Relaxed surfaces of Sc6NiTe2 (P-62m)

Miller indices refer to the conventional cell with roughly a = 7.8 Å, c = 3.8 Å. A slab's termination, or an adsorbate's site, needn't be the most stable one. Unless it was free, the lattice is the bulk crystal's, which may come from another functional.

A (11-20) slab (3 Ni, 18 Sc and 6 Te atoms, net moment 4.6 μB), relaxed in r2SCAN with the first 9 atoms held:
27
Lattice="3.7473 0 0 0 13.4237 0 0 0 25.4036" pbc="T T F"
Sc 1.874 5.122 11.325
Sc 1.874 8.302 11.325
Te 1.874 2.237 12.243
Ni 0 6.712 12.243
Te 1.874 11.186 12.243
Sc 0 0 13.082
Sc 0 4.082 13.761
Sc 0 9.341 13.761
Sc 1.874 6.712 14.078
Sc 1.874 1.586 7.505
Sc 1.874 11.837 7.505
Ni 0 0 8.306
Te 1.874 4.475 8.406
Te 1.874 8.949 8.406
Sc 0 6.712 9.248
Sc 0 2.639 9.917
Sc 0 10.785 9.917
Sc 1.874 0 10.148
Sc 1.874 1.559 15.204
Sc 1.874 11.864 15.204
Te 1.874 4.508 16.135
Te 1.874 8.916 16.135
Ni 0 0 16.358
Sc 0 6.712 16.734
Sc 0 2.584 17.418
Sc 0 10.84 17.418
Sc 1.874 0 18.059

A (21-30) slab (5 Ni, 30 Sc and 10 Te atoms, net moment 6.5 μB), relaxed in r2SCAN with the first 18 atoms held:
45
Lattice="3.7473 0 0 0 20.505 0 0 0 28.2368" pbc="T T F"
Te 1.874 2.929 12.034
Sc 0 10.192 12.182
Sc 1.874 16.034 12.524
Te 1.874 19.04 12.88
Sc 1.874 7.67 12.991
Sc 1.874 12.912 13.125
Sc 0 5.028 13.176
Sc 0 0.891 13.28
Ni 0 14.646 13.725
Te 1.874 10.253 14.571
Sc 0 17.516 14.719
Sc 1.874 2.852 15.061
Te 1.874 5.859 15.417
Sc 1.874 14.993 15.528
Sc 0 12.351 15.713
Sc 1.874 20.235 15.661
Sc 0 8.214 15.817
Ni 0 1.465 16.262
Sc 1.874 1.341 7.52
Te 1.874 4.312 7.847
Sc 1.874 18.749 8.103
Sc 0 6.507 8.435
Ni 0 20.445 8.605
Te 1.874 16.106 9.535
Sc 0 2.871 9.699
Sc 1.874 8.779 9.879
Sc 1.874 0.33 10.408
Te 1.874 11.752 10.371
Sc 1.874 5.63 10.658
Sc 0 18.196 10.674
Sc 0 14.084 10.785
Ni 0 7.493 11.022
Te 1.874 17.519 17.128
Sc 0 4.409 17.219
Sc 1.874 10.167 17.597
Sc 1.874 1.805 18.043
Te 1.874 13.217 17.967
Sc 0 19.636 17.983
Sc 0 15.487 18.148
Sc 1.874 7.12 18.171
Ni 0 8.84 19.013
Te 1.874 4.376 19.568
Sc 0 11.556 19.591
Sc 0 6.45 20.485
Sc 1.874 9.122 20.697
